Relaxed structures: Pm-3m RbCaF3(110) on Fd-3m Ge(110)

3 cells of RbCaF3(110) on 4 of Ge(110), with [1-11] along [1-10]; the film is strained by +4.1% and +4.1% in the plane and −3.1% along its normal. The learned potential PET-MAD placed the film on the substrate, for up to three pairs of terminations. DFT then relaxed up to 6 Å on each side of the interface, with the rest of the substrate held and the rest of the film rigid, and the same atoms of each slab alone.

The interface (18 Ca, 54 F, 88 Ge, 8 H and 18 Rb atoms), relaxed in r2SCAN+rVV10:
186
Lattice="8.0016 0 0 0 11.316 0 0 0 53.76" pbc="T T F"
H 0.011 1.942 6.732
H 4.012 1.942 6.732
H 2.002 5.136 6.728
H 6.002 5.136 6.728
H 0.011 7.6 6.732
H 4.012 7.6 6.732
H 2.002 10.794 6.728
H 6.002 10.794 6.728
Ge 0.004 2.852 7.974
Ge 4.005 2.852 7.974
Ge 2.004 4.229 7.974
Ge 6.005 4.229 7.974
Ge 0.004 8.509 7.974
Ge 4.005 8.509 7.974
Ge 2.004 9.887 7.974
Ge 6.005 9.887 7.974
Ge 2.004 0.001 9.945
Ge 6.005 0.001 9.945
Ge 0.004 1.418 9.945
Ge 4.005 1.418 9.945
Ge 2.004 5.659 9.945
Ge 6.005 5.659 9.945
Ge 0.004 7.076 9.945
Ge 4.005 7.076 9.945
Ge 0.002 2.829 11.948
Ge 4.003 2.829 11.948
Ge 2.003 4.246 11.947
Ge 6.004 4.246 11.947
Ge 0.002 8.487 11.948
Ge 4.003 8.487 11.948
Ge 2.003 9.904 11.947
Ge 6.004 9.904 11.947
Ge 2 0 13.948
Ge 6.001 0 13.948
Ge 0 1.414 13.948
Ge 4.001 1.414 13.948
Ge 2 5.658 13.948
Ge 6.001 5.658 13.948
Ge 0 7.073 13.948
Ge 4.001 7.073 13.948
Ge 0 2.829 15.948
Ge 4.001 2.829 15.948
Ge 2 4.244 15.948
Ge 6.001 4.244 15.948
Ge 0 8.487 15.948
Ge 4.001 8.487 15.948
Ge 2 9.902 15.948
Ge 6.001 9.902 15.948
Ge 2 0 17.949
Ge 6.001 0 17.949
Ge 0 1.414 17.949
Ge 4.001 1.414 17.949
Ge 2 5.658 17.949
Ge 6.001 5.658 17.949
Ge 0 7.073 17.949
Ge 4.001 7.073 17.949
Ge 0 2.829 19.949
Ge 4.001 2.829 19.949
Ge 2 4.244 19.949
Ge 6.001 4.244 19.949
Ge 0 8.487 19.949
Ge 4.001 8.487 19.949
Ge 2 9.902 19.949
Ge 6.001 9.902 19.949
Ge 2 0 21.95
Ge 6.001 0 21.95
Ge 0 1.414 21.95
Ge 4.001 1.414 21.95
Ge 2 5.658 21.95
Ge 6.001 5.658 21.95
Ge 0 7.073 21.95
Ge 4.001 7.073 21.95
Ge 1.99 4.22 23.934
Ge 3.997 8.531 23.91
Ge 4.01 2.819 23.968
Ge 7.993 2.8 23.971
Ge 6.001 4.254 23.97
Ge 0.003 8.481 23.968
Ge 1.983 9.919 23.965
Ge 6.018 9.922 23.963
Ge 1.946 5.69 25.891
Ge 3.991 7.018 25.866
Ge 5.987 0.058 25.952
Ge 0.053 1.403 26.028
Ge 3.988 1.495 26.045
Ge 6.034 5.639 25.997
Ge 7.967 7.153 26.033
Ge 2.086 11.272 26.004
Ge 3.762 8.728 27.538
Ge 6.012 9.642 27.738
Ge 7.916 3.133 27.812
Ge 2.203 4.144 27.772
Ge 4.132 2.633 28.231
Ge 5.848 4.497 28.162
Ge 0.068 8.335 28.213
Ge 1.896 10.117 28.245
F 2.222 5.375 29.277
F 5.677 10.617 29.339
F 7.973 2.108 29.467
Ca 1.185 6.812 30.758
Ca 3.884 10.72 30.769
Ca 6.44 3.099 30.875
Rb 5.172 6.903 30.888
F 2.726 8.59 31.027
Rb 7.788 10.859 31.009
Rb 2.268 3.163 31.125
F 7.858 4.949 31.165
F 5.197 1.229 31.315
F 2.38 0.307 32.164
F 5.025 4.194 32.154
F 7.832 7.871 32.205
F 2.466 5.91 32.344
F 5.201 9.682 32.255
F 7.807 2.207 32.408
Ca 3.851 4.997 33.845
Rb 2.555 8.696 33.815
Ca 6.53 8.757 33.812
Ca 1.19 1.206 33.859
F 2.526 3.091 33.948
Rb 7.884 5.005 33.91
F 5.188 6.882 33.879
F 7.839 10.657 33.913
Rb 5.238 1.178 33.985
F 2.527 0.27 35.354
F 7.861 2.156 35.354
F 5.194 4.042 35.354
F 2.527 5.928 35.354
F 7.861 7.814 35.354
F 5.194 9.7 35.354
F 5.194 1.213 36.875
Rb 2.527 3.099 36.875
Ca 6.528 3.099 36.875
F 7.861 4.985 36.875
Ca 1.193 6.871 36.875
Rb 5.194 6.871 36.875
F 2.527 8.757 36.875
Ca 3.86 10.643 36.875
Rb 7.861 10.643 36.875
F 2.527 0.27 38.396
F 7.861 2.156 38.396
F 5.194 4.042 38.396
F 2.527 5.928 38.396
F 7.861 7.814 38.396
F 5.194 9.7 38.396
Ca 1.193 1.213 39.917
Rb 5.194 1.213 39.917
F 2.527 3.099 39.917
Ca 3.86 4.985 39.917
Rb 7.861 4.985 39.917
F 5.194 6.871 39.917
Rb 2.527 8.757 39.917
Ca 6.528 8.757 39.917
F 7.861 10.643 39.917
F 2.527 0.27 41.437
F 7.861 2.156 41.437
F 5.194 4.042 41.437
F 2.527 5.928 41.437
F 7.861 7.814 41.437
F 5.194 9.7 41.437
Rb 2.494 3.134 42.894
Rb 5.161 6.906 42.894
Rb 7.828 10.678 42.894
F 5.219 1.198 42.966
Ca 6.509 3.114 42.985
F 7.886 4.97 42.966
Ca 1.175 6.886 42.985
F 2.551 8.742 42.966
Ca 3.842 10.658 42.985
F 2.284 0.44 44.18
F 4.951 4.212 44.18
F 7.618 7.984 44.18
F 7.665 2.296 44.758
F 2.331 6.069 44.758
F 4.998 9.841 44.758
Ca 1.258 1.173 45.93
F 2.392 3.2 45.931
Ca 3.926 4.945 45.93
F 5.059 6.972 45.931
Ca 6.593 8.717 45.93
F 7.726 10.744 45.931
Rb 5.076 1.307 45.97
Rb 7.743 5.079 45.97
Rb 2.409 8.851 45.97
F 2.78 0.101 47.007
F 5.447 3.873 47.007
F 0.113 7.645 47.007

The strained slab of Pm-3m RbCaF3(110) alone (18 Ca, 54 F and 18 Rb atoms), relaxed in r2SCAN+rVV10:
90
Lattice="8.0016 0 0 0 11.316 0 0 0 30.24" pbc="T T F"
F 0.093 2.002 6.528
F 2.758 5.776 6.523
F 5.432 9.548 6.53
Rb 2.371 3.223 7.537
Rb 5.033 6.996 7.542
Rb 7.716 10.761 7.534
F 5.093 1.298 7.649
Ca 6.588 3.069 7.609
F 7.764 5.068 7.649
Ca 1.254 6.843 7.606
F 2.42 8.847 7.639
Ca 3.923 10.614 7.607
F 2.322 0.429 8.758
F 4.986 4.202 8.754
F 7.657 7.971 8.759
F 7.627 2.337 9.357
F 2.3 6.115 9.353
F 4.952 9.871 9.358
Ca 1.188 1.231 10.539
Ca 3.857 5.003 10.539
Ca 6.521 8.773 10.54
Rb 5.205 1.218 10.639
F 2.539 3.104 10.562
Rb 7.877 4.994 10.639
F 5.213 6.87 10.564
Rb 2.53 8.766 10.637
F 7.875 10.645 10.561
F 2.538 0.274 12.084
F 7.873 2.16 12.084
F 5.205 4.046 12.084
F 2.538 5.932 12.084
F 7.873 7.818 12.084
F 5.205 9.704 12.084
F 5.205 1.217 13.604
Rb 2.538 3.103 13.604
Ca 6.539 3.103 13.604
F 7.873 4.989 13.604
Ca 1.205 6.875 13.604
Rb 5.205 6.875 13.604
F 2.538 8.761 13.604
Ca 3.872 10.647 13.604
Rb 7.873 10.647 13.604
F 2.538 0.274 15.125
F 7.873 2.16 15.125
F 5.205 4.046 15.125
F 2.538 5.932 15.125
F 7.873 7.818 15.125
F 5.205 9.704 15.125
Ca 1.205 1.217 16.646
Rb 5.205 1.217 16.646
F 2.538 3.103 16.646
Ca 3.872 4.989 16.646
Rb 7.873 4.989 16.646
F 5.205 6.875 16.646
Rb 2.538 8.761 16.646
Ca 6.539 8.761 16.646
F 7.873 10.647 16.646
F 2.538 0.274 18.167
F 7.873 2.16 18.167
F 5.205 4.046 18.167
F 2.538 5.932 18.167
F 7.873 7.818 18.167
F 5.205 9.704 18.167
Rb 2.505 3.138 19.624
Rb 5.173 6.91 19.624
Rb 7.84 10.682 19.624
F 5.23 1.202 19.696
Ca 6.521 3.117 19.715
F 7.897 4.974 19.696
Ca 1.186 6.889 19.715
F 2.563 8.746 19.696
Ca 3.854 10.661 19.715
F 2.295 0.444 20.91
F 4.962 4.216 20.91
F 7.63 7.988 20.91
F 7.677 2.3 21.488
F 2.342 6.072 21.488
F 5.01 9.844 21.488
Ca 1.27 1.177 22.66
Rb 5.087 1.311 22.699
F 2.403 3.204 22.66
Ca 3.937 4.949 22.66
Rb 7.755 5.083 22.699
F 5.071 6.976 22.66
Ca 6.604 8.721 22.66
Rb 2.42 8.855 22.699
F 7.738 10.748 22.66
F 2.792 0.105 23.736
F 5.459 3.877 23.736
F 0.124 7.649 23.736
